Relaxed structures: Fm-3m RaF2(111) on Fd-3m Si(111)

3 cells of RaF2(111) on 4 of Si(111), with [11-2] along [10-1]; the film is strained by −1.3% and −1.3% in the plane and +1.2% along its normal. The learned potential PET-MAD placed the film on the substrate, for up to three pairs of terminations. DFT then relaxed up to 6 Å on each side of the interface, with the rest of the substrate held and the rest of the film rigid, and the same atoms of each slab alone.

The strained slab of Fm-3m RaF2(111) alone (30 F and 15 Ra atoms), relaxed in r2SCAN+rVV10:
45
Lattice="7.6806 0 0 -3.8403 6.6516 0 0 0 30.24" pbc="T T F"
F 3.71 0.182 6.881
F -0.131 2.399 6.881
F 3.709 4.616 6.881
Ra 6.27 0.182 7.727
Ra 2.43 2.399 7.727
Ra -1.411 4.616 7.727
F 1.149 0.182 8.7
F 4.99 2.4 8.7
F 1.149 4.617 8.7
F 6.269 0.182 10.454
F 2.429 2.399 10.454
F -1.411 4.617 10.454
Ra 1.149 0.182 11.431
Ra 4.99 2.399 11.431
Ra 1.149 4.617 11.431
F 3.709 0.182 12.388
F -0.131 2.399 12.388
F 3.709 4.617 12.388
F 1.151 0.184 14.198
F 4.991 2.401 14.198
F 1.151 4.619 14.198
Ra 3.711 0.184 15.149
Ra -0.129 2.402 15.149
Ra 3.711 4.619 15.149
F 6.269 0.182 16.1
F 2.429 2.399 16.1
F -1.411 4.617 16.1
F 3.711 0.184 17.909
F -0.129 2.401 17.909
F 3.711 4.619 17.909
Ra 6.271 0.184 18.861
Ra 2.431 2.402 18.861
Ra -1.409 4.619 18.861
F 1.15 0.183 19.905
F 4.99 2.4 19.905
F 1.15 4.617 19.905
F 6.262 0.176 21.643
F 2.422 2.393 21.643
F -1.418 4.61 21.643
Ra 1.139 0.174 22.69
Ra 4.979 2.391 22.69
Ra 1.139 4.608 22.69
F 3.703 0.171 23.516
F -0.137 2.388 23.516
F 3.703 4.605 23.516
